Relaxed structures from a DFT study of these cases:
- MoCl5 adsorbed on a full inhibitor layer of thiophene (bound by thiophene → C4H3S* + ½ H2; 3.9 per nm²) on bare TiN(100)
- the reaction MoCl5 → MoCl4* + Cl* at a full inhibitor layer of thiophene (bound by thiophene → C4H3S* + ½ H2; 3.9 per nm²) on bare TiN(100)
- MoCl5 adsorbed on a full inhibitor layer of thiophene (bound by thiophene → C4H3S* + ½ H2; 3.9 per nm²), less one molecule per cell, on bare TiN(100)
- the reaction MoCl5 → MoCl4* + Cl* at a full inhibitor layer of thiophene (bound by thiophene → C4H3S* + ½ H2; 3.9 per nm²), less one molecule per cell, on bare TiN(100)

They can include metastable forms and reference structures, such as a clean host or a free molecule. Learned potentials proposed many of the starting structures, and made any amorphous part.

A slab (C28Cl5H21MoN80S7Ti80, net moment 2.6 μB), relaxed in r2SCAN+rVV10 with the first 80 atoms held:
222
Lattice="13.3585 0 0 0 13.3585 0 0 0 27.5" pbc="T T F"
N 0 0 6
N 6.679 0 6
Ti 4.676 0.668 6
Ti 11.355 0.668 6
N 2.672 1.336 6
N 9.351 1.336 6
Ti 0.668 2.004 6
Ti 7.347 2.004 6
N 5.343 2.672 6
N 12.023 2.672 6
Ti 3.34 3.34 6
Ti 10.019 3.34 6
N 1.336 4.008 6
N 8.015 4.008 6
Ti 6.011 4.676 6
Ti 12.691 4.676 6
N 4.008 5.343 6
N 10.687 5.343 6
Ti 2.004 6.011 6
Ti 8.683 6.011 6
N 0 6.679 6
N 6.679 6.679 6
Ti 4.676 7.347 6
Ti 11.355 7.347 6
N 2.672 8.015 6
N 9.351 8.015 6
Ti 0.668 8.683 6
Ti 7.347 8.683 6
N 5.343 9.351 6
N 12.023 9.351 6
Ti 3.34 10.019 6
Ti 10.019 10.019 6
N 1.336 10.687 6
N 8.015 10.687 6
Ti 6.011 11.355 6
Ti 12.691 11.355 6
N 4.008 12.023 6
N 10.687 12.023 6
Ti 2.004 12.691 6
Ti 8.683 12.691 6
Ti 0 0 8.112
Ti 6.679 0 8.112
N 4.676 0.668 8.112
N 11.355 0.668 8.112
Ti 2.672 1.336 8.112
Ti 9.351 1.336 8.112
N 0.668 2.004 8.112
N 7.347 2.004 8.112
Ti 5.343 2.672 8.112
Ti 12.023 2.672 8.112
N 3.34 3.34 8.112
N 10.019 3.34 8.112
Ti 1.336 4.008 8.112
Ti 8.015 4.008 8.112
N 6.011 4.676 8.112
N 12.691 4.676 8.112
Ti 4.008 5.343 8.112
Ti 10.687 5.343 8.112
N 2.004 6.011 8.112
N 8.683 6.011 8.112
Ti 0 6.679 8.112
Ti 6.679 6.679 8.112
N 4.676 7.347 8.112
N 11.355 7.347 8.112
Ti 2.672 8.015 8.112
Ti 9.351 8.015 8.112
N 0.668 8.683 8.112
N 7.347 8.683 8.112
Ti 5.343 9.351 8.112
Ti 12.023 9.351 8.112
N 3.34 10.019 8.112
N 10.019 10.019 8.112
Ti 1.336 10.687 8.112
Ti 8.015 10.687 8.112
N 6.011 11.355 8.112
N 12.691 11.355 8.112
Ti 4.008 12.023 8.112
Ti 10.687 12.023 8.112
N 2.004 12.691 8.112
N 8.683 12.691 8.112
N 6.678 0 10.24
Ti 4.677 0.69 10.21
N 2.667 1.336 10.243
Ti 0.656 1.991 10.24
Ti 7.349 2.027 10.236
N 5.35 2.674 10.244
Ti 3.357 3.32 10.224
N 1.336 4.003 10.245
Ti 6.03 4.673 10.225
Ti 12.675 4.68 10.245
N 4.014 5.347 10.24
Ti 1.987 6.021 10.203
N -0.001 6.679 10.248
Ti 4.711 7.364 10.232
Ti 11.364 7.351 10.226
Ti 0.627 8.693 10.229
Ti 7.32 8.666 10.239
N 5.338 9.349 10.242
N 12.018 9.358 10.248
Ti 3.346 9.994 10.228
Ti 10.038 10.005 10.233
N 1.336 10.686 10.244
Ti 6.006 11.321 10.214
Ti 12.684 11.364 10.24
N 3.998 12.022 10.24
Ti 1.972 12.708 10.223
Ti 8.7 12.723 10.219
Ti 11.371 0.679 10.254
N 9.355 1.341 10.261
N 12.023 2.677 10.267
Ti 10.019 3.32 10.259
N 8.027 4.013 10.259
N 10.682 5.34 10.283
Ti 8.683 6.014 10.264
N 6.686 6.672 10.255
N 2.666 8.013 10.253
N 9.347 8.014 10.255
N 8.018 10.685 10.25
N 10.686 12.028 10.251
N 13.353 13.357 10.261
Ti 6.665 0.014 12.231
Ti 4.03 5.34 12.229
N 2.057 5.993 12.212
Ti 4.017 12.007 12.228
N 4.672 0.63 12.273
N 11.379 0.654 12.335
Ti 2.685 1.341 12.3
N 0.69 2 12.338
N 3.341 3.361 12.312
Ti 1.343 4.03 12.273
Ti 8.016 4.005 12.324
N 5.99 4.657 12.289
N 12.711 4.684 12.326
N 8.698 6.019 12.338
N 11.368 7.354 12.284
Ti 2.654 7.994 12.276
Ti 9.351 8.016 12.306
N 7.341 8.688 12.35
N 3.32 10.012 12.341
N 10.003 10.039 12.281
Ti 1.335 10.681 12.285
Ti 7.975 10.699 12.265
N 12.68 11.347 12.324
N 6 11.386 12.284
Ti 10.69 12.023 12.294
N 2.022 12.699 12.272
N 8.657 12.68 12.264
N 7.333 2.003 12.369
Ti 12.025 2.658 12.391
N 10.007 3.331 12.374
Ti 10.723 5.344 12.423
Ti 13.341 6.721 12.395
N 4.666 7.338 12.379
N 0.653 8.707 12.351
Ti 0.031 0.001 12.532
Ti 9.31 1.324 12.506
Ti 5.341 2.683 12.464
Ti 6.685 6.708 12.504
Ti 5.294 9.337 12.457
Ti 12.024 9.373 12.521
C 0.84 6.623 14.383
C 4.939 2.27 14.518
C 9.286 0.769 14.573
C 6.836 6.285 14.58
C 11.558 9.253 14.593
C 5.378 9.715 14.556
C 0.421 12.89 14.607
Cl 12.118 2.563 14.785
S 9.883 8.856 14.805
S 1.67 11.687 14.823
S 9.687 12.456 14.838
S 3.25 2 14.88
S 7.778 4.874 14.918
S 1.178 4.985 14.903
Cl 10.999 5.626 14.853
H 1.743 8.51 14.898
C 1.764 7.428 15.007
S 6.953 10.196 15.046
C 5.667 1.584 15.465
H 6.751 1.57 15.466
H 3.467 9.746 15.567
C 4.525 9.972 15.613
C 6.131 6.579 15.73
C 9.342 1.388 15.803
H 5.498 7.455 15.794
C 12.142 9.136 15.837
C 13.185 13.054 15.838
H 9.185 2.451 15.933
C 2.554 5.407 15.887
C 2.702 6.754 15.862
H 12.388 0.402 16.008
H 13.188 9.342 16.013
C 3.548 0.958 16.217
C 4.893 0.868 16.428
Mo 12.519 4.368 16.445
C 7.157 4.63 16.496
H 3.054 4.666 16.489
H 3.447 7.269 16.454
C 9.999 8.46 16.465
C 1.328 11.392 16.483
C 9.988 12.623 16.518
C 6.479 10.774 16.59
H 2.731 0.571 16.807
C 6.315 5.666 16.803
C 5.138 10.55 16.758
C 9.713 0.552 16.894
C 11.273 8.722 16.885
C 0.338 12.239 16.887
H 9.144 8.116 17.028
H 7.52 3.84 17.133
H 1.904 10.696 17.074
H 10.296 11.778 17.117
H 5.324 0.31 17.249
H 7.195 11.186 17.285
Cl 0.646 2.897 17.508
Cl 13.104 6.204 17.738
H 4.611 10.794 17.673
Cl 10.661 3.837 17.758
H 5.864 5.779 17.781
H 9.795 0.906 17.913
H 11.586 8.605 17.913
H 13.35 12.3 17.912

A slab (C28Cl5H21MoN80S7Ti80, net moment 2.6 μB), relaxed in r2SCAN+rVV10 with the first 80 atoms held:
222
Lattice="13.3585 0 0 0 13.3585 0 0 0 27.5" pbc="T T F"
N 0 0 6
N 6.679 0 6
Ti 4.676 0.668 6
Ti 11.355 0.668 6
N 2.672 1.336 6
N 9.351 1.336 6
Ti 0.668 2.004 6
Ti 7.347 2.004 6
N 5.343 2.672 6
N 12.023 2.672 6
Ti 3.34 3.34 6
Ti 10.019 3.34 6
N 1.336 4.008 6
N 8.015 4.008 6
Ti 6.011 4.676 6
Ti 12.691 4.676 6
N 4.008 5.343 6
N 10.687 5.343 6
Ti 2.004 6.011 6
Ti 8.683 6.011 6
N 0 6.679 6
N 6.679 6.679 6
Ti 4.676 7.347 6
Ti 11.355 7.347 6
N 2.672 8.015 6
N 9.351 8.015 6
Ti 0.668 8.683 6
Ti 7.347 8.683 6
N 5.343 9.351 6
N 12.023 9.351 6
Ti 3.34 10.019 6
Ti 10.019 10.019 6
N 1.336 10.687 6
N 8.015 10.687 6
Ti 6.011 11.355 6
Ti 12.691 11.355 6
N 4.008 12.023 6
N 10.687 12.023 6
Ti 2.004 12.691 6
Ti 8.683 12.691 6
Ti 0 0 8.112
Ti 6.679 0 8.112
N 4.676 0.668 8.112
N 11.355 0.668 8.112
Ti 2.672 1.336 8.112
Ti 9.351 1.336 8.112
N 0.668 2.004 8.112
N 7.347 2.004 8.112
Ti 5.343 2.672 8.112
Ti 12.023 2.672 8.112
N 3.34 3.34 8.112
N 10.019 3.34 8.112
Ti 1.336 4.008 8.112
Ti 8.015 4.008 8.112
N 6.011 4.676 8.112
N 12.691 4.676 8.112
Ti 4.008 5.343 8.112
Ti 10.687 5.343 8.112
N 2.004 6.011 8.112
N 8.683 6.011 8.112
Ti 0 6.679 8.112
Ti 6.679 6.679 8.112
N 4.676 7.347 8.112
N 11.355 7.347 8.112
Ti 2.672 8.015 8.112
Ti 9.351 8.015 8.112
N 0.668 8.683 8.112
N 7.347 8.683 8.112
Ti 5.343 9.351 8.112
Ti 12.023 9.351 8.112
N 3.34 10.019 8.112
N 10.019 10.019 8.112
Ti 1.336 10.687 8.112
Ti 8.015 10.687 8.112
N 6.011 11.355 8.112
N 12.691 11.355 8.112
Ti 4.008 12.023 8.112
Ti 10.687 12.023 8.112
N 2.004 12.691 8.112
N 8.683 12.691 8.112
N 6.68 0 10.24
Ti 4.678 0.689 10.207
N 2.668 1.336 10.24
Ti 0.656 1.989 10.237
Ti 7.351 2.027 10.239
N 5.351 2.676 10.248
Ti 3.356 3.321 10.228
N 1.335 4.002 10.243
Ti 6.03 4.68 10.231
Ti 12.672 4.68 10.248
N 4.015 5.347 10.243
Ti 1.99 6.02 10.2
Ti 11.362 7.348 10.229
Ti 4.704 7.37 10.238
Ti 0.628 8.692 10.231
Ti 7.319 8.66 10.243
N 12.018 9.357 10.247
Ti 3.345 9.99 10.224
Ti 10.04 10.007 10.229
N 1.335 10.685 10.241
N 8.021 10.683 10.246
Ti 6.006 11.317 10.208
Ti 12.684 11.366 10.239
N 3.998 12.021 10.237
Ti 1.973 12.707 10.221
Ti 8.703 12.724 10.223
Ti 11.371 0.68 10.256
N 9.356 1.343 10.261
N 12.024 2.677 10.268
Ti 10.02 3.322 10.26
N 8.027 4.015 10.263
N 10.683 5.34 10.285
Ti 8.688 6.012 10.261
N -0.001 6.678 10.252
N 6.685 6.673 10.257
N 2.665 8.011 10.251
N 9.347 8.015 10.262
N 5.339 9.348 10.251
N 10.687 12.029 10.25
N 13.354 13.357 10.262
Ti 6.666 0.007 12.232
Ti 4.021 5.333 12.238
N 2.057 5.986 12.194
Ti 4.01 12.011 12.225
N 4.672 0.623 12.259
N 11.383 0.655 12.333
Ti 2.684 1.341 12.298
N 0.692 1.998 12.334
N 3.34 3.358 12.32
Ti 1.34 4.025 12.272
Ti 8.024 4.021 12.324
N 5.996 4.665 12.304
N 12.706 4.686 12.333
N 8.708 6.023 12.323
N 11.365 7.35 12.297
Ti 2.659 7.99 12.283
Ti 9.352 8.008 12.307
N 3.316 10.011 12.327
N 10.001 10.039 12.28
Ti 1.331 10.673 12.282
Ti 7.992 10.688 12.255
N 6.006 11.377 12.259
N 12.681 11.35 12.321
Ti 10.694 12.031 12.294
N 2.024 12.696 12.268
N 8.66 12.682 12.272
N 7.335 2.005 12.366
Ti 12.025 2.656 12.392
N 10.008 3.333 12.378
Ti 10.72 5.343 12.447
Ti 13.34 6.726 12.389
N 4.661 7.351 12.386
N 0.65 8.706 12.351
N 7.339 8.684 12.36
Ti 9.306 1.331 12.507
Ti 5.339 2.672 12.456
Ti 6.654 6.717 12.502
Ti 5.293 9.379 12.486
Ti 12.017 9.375 12.507
Ti 0.042 13.353 12.542
C 0.921 6.621 14.365
C 4.938 2.171 14.5
C 9.315 0.816 14.578
C 6.835 6.31 14.577
C 11.556 9.279 14.57
C 5.358 9.933 14.58
C 0.473 12.859 14.612
Cl 12.151 2.547 14.79
S 1.208 4.961 14.845
H 2.006 8.445 14.782
S 1.696 11.619 14.797
S 3.253 1.902 14.87
S 7.216 4.651 14.923
Cl 10.877 5.563 14.882
C 1.974 7.358 14.87
S 9.868 8.987 14.879
S 6.796 10.825 14.932
S 9.763 12.52 14.851
C 5.67 1.431 15.402
H 6.756 1.411 15.393
C 2.726 5.278 15.642
C 2.984 6.607 15.571
C 7.057 7.022 15.739
C 9.359 1.446 15.804
H 6.883 8.089 15.804
C 12.215 9.127 15.769
C 4.736 9.695 15.792
H 9.172 2.506 15.923
H 3.791 9.175 15.872
H 13.286 9.237 15.864
C 13.271 13.03 15.859
H 3.878 7.041 16.003
H 12.5 0.401 16.053
C 3.555 0.793 16.153
H 3.255 4.502 16.171
C 4.901 0.675 16.338
Mo 12.584 4.366 16.427
C 7.735 4.937 16.53
C 10.078 8.626 16.541
C 1.376 11.314 16.458
C 10.063 12.702 16.529
C 6.619 10.779 16.635
H 2.743 0.393 16.742
C 7.538 6.254 16.835
C 9.755 0.626 16.898
C 11.39 8.796 16.878
C 5.432 10.165 16.939
C 0.421 12.188 16.89
H 1.95 10.599 17.027
H 5.335 0.073 17.126
H 10.395 11.87 17.131
H 8.094 4.147 17.17
H 9.244 8.368 17.172
H 7.338 11.246 17.292
Cl 0.767 2.93 17.448
Cl 13.21 6.233 17.66
H 7.723 6.651 17.826
H 9.83 0.986 17.915
Cl 10.825 3.8 17.852
H 11.758 8.67 17.887
H 0.101 12.252 17.923
H 5.068 10.058 17.954

A slab (C28H21N80S7Ti80), relaxed in r2SCAN+rVV10 with the first 80 atoms held:
216
Lattice="13.3585 0 0 0 13.3585 0 0 0 25" pbc="T T F"
N 0 0 6
N 6.679 0 6
Ti 4.676 0.668 6
Ti 11.355 0.668 6
N 2.672 1.336 6
N 9.351 1.336 6
Ti 0.668 2.004 6
Ti 7.347 2.004 6
N 5.343 2.672 6
N 12.023 2.672 6
Ti 3.34 3.34 6
Ti 10.019 3.34 6
N 1.336 4.008 6
N 8.015 4.008 6
Ti 6.011 4.676 6
Ti 12.691 4.676 6
N 4.008 5.343 6
N 10.687 5.343 6
Ti 2.004 6.011 6
Ti 8.683 6.011 6
N 0 6.679 6
N 6.679 6.679 6
Ti 4.676 7.347 6
Ti 11.355 7.347 6
N 2.672 8.015 6
N 9.351 8.015 6
Ti 0.668 8.683 6
Ti 7.347 8.683 6
N 5.343 9.351 6
N 12.023 9.351 6
Ti 3.34 10.019 6
Ti 10.019 10.019 6
N 1.336 10.687 6
N 8.015 10.687 6
Ti 6.011 11.355 6
Ti 12.691 11.355 6
N 4.008 12.023 6
N 10.687 12.023 6
Ti 2.004 12.691 6
Ti 8.683 12.691 6
Ti 0 0 8.112
Ti 6.679 0 8.112
N 4.676 0.668 8.112
N 11.355 0.668 8.112
Ti 2.672 1.336 8.112
Ti 9.351 1.336 8.112
N 0.668 2.004 8.112
N 7.347 2.004 8.112
Ti 5.343 2.672 8.112
Ti 12.023 2.672 8.112
N 3.34 3.34 8.112
N 10.019 3.34 8.112
Ti 1.336 4.008 8.112
Ti 8.015 4.008 8.112
N 6.011 4.676 8.112
N 12.691 4.676 8.112
Ti 4.008 5.343 8.112
Ti 10.687 5.343 8.112
N 2.004 6.011 8.112
N 8.683 6.011 8.112
Ti 0 6.679 8.112
Ti 6.679 6.679 8.112
N 4.676 7.347 8.112
N 11.355 7.347 8.112
Ti 2.672 8.015 8.112
Ti 9.351 8.015 8.112
N 0.668 8.683 8.112
N 7.347 8.683 8.112
Ti 5.343 9.351 8.112
Ti 12.023 9.351 8.112
N 3.34 10.019 8.112
N 10.019 10.019 8.112
Ti 1.336 10.687 8.112
Ti 8.015 10.687 8.112
N 6.011 11.355 8.112
N 12.691 11.355 8.112
Ti 4.008 12.023 8.112
Ti 10.687 12.023 8.112
N 2.004 12.691 8.112
N 8.683 12.691 8.112
N 6.678 -0.001 10.245
Ti 4.678 0.69 10.217
Ti 11.37 0.665 10.231
N 2.674 1.335 10.244
N 9.354 1.335 10.246
Ti 0.675 1.985 10.233
Ti 7.346 2.021 10.235
N 5.347 2.677 10.249
N 12.024 2.677 10.25
Ti 3.349 3.328 10.238
Ti 9.993 3.303 10.232
N 1.342 4.002 10.238
N 8.018 4.014 10.247
Ti 6.024 4.673 10.236
Ti 12.707 4.69 10.235
Ti 1.994 6.022 10.202
Ti 8.657 6.032 10.237
Ti 4.71 7.363 10.244
Ti 11.37 7.365 10.219
N 9.347 8.017 10.247
Ti 0.63 8.681 10.244
Ti 7.321 8.672 10.246
N 5.339 9.35 10.247
Ti 3.345 9.995 10.234
Ti 10.03 10.002 10.236
N 1.337 10.682 10.25
Ti 6.009 11.322 10.219
Ti 12.693 11.354 10.234
N 4 12.021 10.243
Ti 1.977 12.706 10.229
Ti 8.693 12.73 10.234
N 13.356 13.355 10.249
N 4.015 5.348 10.251
N 10.681 5.34 10.251
N 0 6.68 10.256
N 6.678 6.675 10.26
N 2.668 8.013 10.254
N 12.017 9.358 10.255
N 8.02 10.69 10.254
N 10.684 12.022 10.253
Ti 6.677 0.02 12.241
Ti 12.024 2.666 12.246
Ti 10.694 5.33 12.232
N 2.049 5.995 12.193
Ti 4.017 12.007 12.232
N 4.679 0.631 12.274
N 11.379 0.664 12.333
Ti 2.684 1.333 12.299
N 3.34 3.353 12.329
Ti 1.332 4.019 12.278
Ti 8.015 3.998 12.299
N 5.998 4.666 12.323
Ti 4.02 5.345 12.262
N 8.706 6.016 12.3
N 11.362 7.318 12.306
Ti 2.652 7.998 12.281
Ti 9.36 8.013 12.299
N 10.003 10.041 12.312
Ti 1.331 10.687 12.287
Ti 7.99 10.702 12.266
N 12.673 11.343 12.313
N 6.008 11.387 12.29
Ti 10.688 12.029 12.257
N 2.023 12.693 12.302
N 0.668 2.015 12.37
N 7.341 2.006 12.354
Ti 5.338 2.697 12.448
N 10.029 3.345 12.369
N 12.68 4.671 12.365
Ti 13.324 6.69 12.404
N 4.672 7.344 12.388
N 0.65 8.695 12.363
N 7.346 8.693 12.355
N 3.317 10.016 12.358
N 8.676 12.69 12.357
Ti 0.016 0.022 12.461
Ti 9.353 1.339 12.466
Ti 6.695 6.711 12.492
Ti 5.3 9.346 12.457
Ti 12.022 9.379 12.493
C 0.866 6.476 14.436
C 5.02 2.258 14.532
C 9.497 1.245 14.603
C 7.019 6.353 14.614
C 11.588 9.132 14.595
C 5.383 9.739 14.568
C 0.229 12.977 14.561
H 1.845 8.391 14.725
C 1.916 7.307 14.815
S 9.935 8.641 14.816
S 3.373 1.814 14.904
S 1.348 4.86 14.853
S 7.981 4.932 14.86
S 1.372 11.716 14.923
S 6.957 10.188 15.093
H 10.157 3.188 15.302
C 2.965 5.292 15.33
C 3.083 6.654 15.304
C 5.827 1.582 15.421
H 6.909 1.675 15.401
S 9.186 13.111 15.418
C 9.89 2.168 15.558
H 3.981 7.174 15.607
H 3.459 9.741 15.567
C 4.522 9.938 15.633
H 3.663 4.567 15.723
C 12.268 8.696 15.71
C 12.859 13.203 15.706
H 12.072 0.588 15.754
C 6.521 6.699 15.855
H 13.323 8.878 15.851
H 5.932 7.595 16.01
C 3.795 0.7 16.151
C 5.147 0.722 16.335
C 10.203 7.764 16.268
C 7.613 4.746 16.526
C 0.827 11.475 16.538
C 11.504 7.942 16.648
H 3.039 0.167 16.708
C 6.479 10.645 16.675
H 9.395 7.263 16.782
C 5.133 10.428 16.82
C 13.199 12.378 16.818
C 9.915 1.682 16.893
C 6.849 5.811 16.92
C 9.554 0.363 16.976
H 5.648 0.134 17.093
H 8.013 3.932 17.11
H 1.287 10.753 17.196
H 7.189 11.001 17.406
H 11.909 7.545 17.571
H 4.601 10.616 17.744
H 10.2 2.279 17.751
H 12.729 12.455 17.791
H 6.539 5.963 17.947
H 9.5 13.099 17.857

A slab (C28H21N80S7Ti80), relaxed in r2SCAN+rVV10 with the first 80 atoms held:
216
Lattice="13.3585 0 0 0 13.3585 0 0 0 25" pbc="T T F"
N 0 0 6
N 6.679 0 6
Ti 4.676 0.668 6
Ti 11.355 0.668 6
N 2.672 1.336 6
N 9.351 1.336 6
Ti 0.668 2.004 6
Ti 7.347 2.004 6
N 5.343 2.672 6
N 12.023 2.672 6
Ti 3.34 3.34 6
Ti 10.019 3.34 6
N 1.336 4.008 6
N 8.015 4.008 6
Ti 6.011 4.676 6
Ti 12.691 4.676 6
N 4.008 5.343 6
N 10.687 5.343 6
Ti 2.004 6.011 6
Ti 8.683 6.011 6
N 0 6.679 6
N 6.679 6.679 6
Ti 4.676 7.347 6
Ti 11.355 7.347 6
N 2.672 8.015 6
N 9.351 8.015 6
Ti 0.668 8.683 6
Ti 7.347 8.683 6
N 5.343 9.351 6
N 12.023 9.351 6
Ti 3.34 10.019 6
Ti 10.019 10.019 6
N 1.336 10.687 6
N 8.015 10.687 6
Ti 6.011 11.355 6
Ti 12.691 11.355 6
N 4.008 12.023 6
N 10.687 12.023 6
Ti 2.004 12.691 6
Ti 8.683 12.691 6
Ti 0 0 8.112
Ti 6.679 0 8.112
N 4.676 0.668 8.112
N 11.355 0.668 8.112
Ti 2.672 1.336 8.112
Ti 9.351 1.336 8.112
N 0.668 2.004 8.112
N 7.347 2.004 8.112
Ti 5.343 2.672 8.112
Ti 12.023 2.672 8.112
N 3.34 3.34 8.112
N 10.019 3.34 8.112
Ti 1.336 4.008 8.112
Ti 8.015 4.008 8.112
N 6.011 4.676 8.112
N 12.691 4.676 8.112
Ti 4.008 5.343 8.112
Ti 10.687 5.343 8.112
N 2.004 6.011 8.112
N 8.683 6.011 8.112
Ti 0 6.679 8.112
Ti 6.679 6.679 8.112
N 4.676 7.347 8.112
N 11.355 7.347 8.112
Ti 2.672 8.015 8.112
Ti 9.351 8.015 8.112
N 0.668 8.683 8.112
N 7.347 8.683 8.112
Ti 5.343 9.351 8.112
Ti 12.023 9.351 8.112
N 3.34 10.019 8.112
N 10.019 10.019 8.112
Ti 1.336 10.687 8.112
Ti 8.015 10.687 8.112
N 6.011 11.355 8.112
N 12.691 11.355 8.112
Ti 4.008 12.023 8.112
Ti 10.687 12.023 8.112
N 2.004 12.691 8.112
N 8.683 12.691 8.112
N 6.678 -0.001 10.247
Ti 4.677 0.69 10.218
Ti 11.369 0.662 10.233
N 2.672 1.335 10.247
N 9.354 1.335 10.247
Ti 0.674 1.989 10.241
Ti 7.348 2.021 10.233
N 5.345 2.673 10.244
N 12.024 2.677 10.25
Ti 3.345 3.326 10.234
Ti 9.994 3.303 10.235
N 1.341 4.003 10.245
Ti 6.026 4.663 10.223
Ti 12.708 4.694 10.228
N 4.01 5.348 10.247
N 10.68 5.341 10.247
Ti 1.983 6.017 10.213
Ti 8.655 6.031 10.234
N 0.002 6.679 10.244
Ti 4.716 7.364 10.229
Ti 11.381 7.366 10.217
Ti 0.633 8.676 10.232
Ti 7.323 8.679 10.238
N 5.34 9.352 10.242
Ti 3.349 10.005 10.229
Ti 10.024 10.008 10.235
Ti 6.011 11.323 10.219
Ti 12.693 11.352 10.241
N 4.001 12.024 10.244
Ti 1.975 12.707 10.232
Ti 8.692 12.727 10.239
N 8.02 4.015 10.251
N 6.679 6.675 10.25
N 2.671 8.013 10.251
N 9.35 8.017 10.254
N 12.017 9.36 10.251
N 1.337 10.682 10.251
N 8.02 10.692 10.256
N 10.684 12.022 10.254
N 13.355 13.355 10.251
Ti 6.677 0.018 12.243
Ti 12.022 2.663 12.245
Ti 4.023 5.342 12.236
Ti 10.691 5.332 12.228
Ti 2.662 8.005 12.249
Ti 4.016 12.009 12.233
N 4.676 0.631 12.275
N 11.379 0.663 12.333
Ti 2.682 1.338 12.304
N 3.339 3.36 12.332
Ti 1.334 4.025 12.292
Ti 8.012 4.008 12.306
N 5.993 4.655 12.291
N 12.675 4.668 12.336
N 2.044 6.013 12.262
N 8.704 6.019 12.314
N 11.364 7.331 12.298
Ti 9.361 8.022 12.297
N 7.35 8.682 12.339
N 9.986 10.041 12.302
Ti 1.335 10.684 12.28
Ti 7.994 10.696 12.286
N 12.676 11.338 12.336
N 6.006 11.39 12.293
Ti 10.683 12.023 12.262
N 2.023 12.689 12.307
N 0.666 2.016 12.371
N 7.341 2.008 12.355
Ti 5.341 2.693 12.442
N 10.027 3.35 12.372
Ti 13.335 6.685 12.427
N 4.668 7.341 12.374
N 0.666 8.685 12.368
Ti 5.31 9.338 12.444
N 3.327 10.017 12.364
N 8.676 12.691 12.364
Ti 0.015 0.019 12.467
Ti 9.352 1.347 12.469
Ti 6.692 6.706 12.456
Ti 12.036 9.352 12.463
C 5.024 2.254 14.518
C 6.8 6.24 14.545
C 0.482 6.391 14.508
C 11.496 9.203 14.535
C 5.527 9.671 14.544
C 9.514 1.275 14.603
C 0.274 13.073 14.589
S 3.363 1.9 14.916
S 0.906 4.751 14.913
S 7.938 4.979 14.924
S 10.384 7.907 14.912
S 7.162 9.962 15.023
S 1.345 11.766 14.982
H 10.123 3.236 15.303
C 1.253 7.214 15.303
H 1.16 8.296 15.257
C 5.811 1.548 15.402
H 6.895 1.586 15.365
S 9.266 13.128 15.413
H 3.631 9.949 15.549
C 9.892 2.207 15.557
C 5.912 6.309 15.594
H 5.101 7.03 15.605
C 4.712 10.037 15.596
C 11.421 10.111 15.564
H 11.987 11.034 15.567
C 13.058 0.136 15.77
H 12.335 0.943 15.807
C 2.146 5.187 16.035
C 3.746 0.793 16.183
C 2.175 6.546 16.164
C 5.101 0.745 16.345
C 7.187 4.534 16.408
C 9.834 8.61 16.384
H 2.706 4.441 16.576
C 6.135 5.37 16.645
C 10.513 9.771 16.613
C 6.751 10.61 16.561
C 5.397 10.545 16.737
C 0.972 11.753 16.66
H 2.971 0.312 16.761
C 9.953 1.716 16.887
H 2.836 7.057 16.855
C 0.097 12.771 16.931
C 9.641 0.384 16.969
H 7.584 3.744 17.026
H 9.104 8.112 17.003
H 5.585 0.148 17.107
H 7.508 10.929 17.261
H 1.432 11.056 17.343
H 5.537 5.319 17.547
H 10.381 10.368 17.509
H 10.224 2.319 17.745
H 4.905 10.848 17.654
H 9.612 13.117 17.849
H 13.105 12.996 17.931
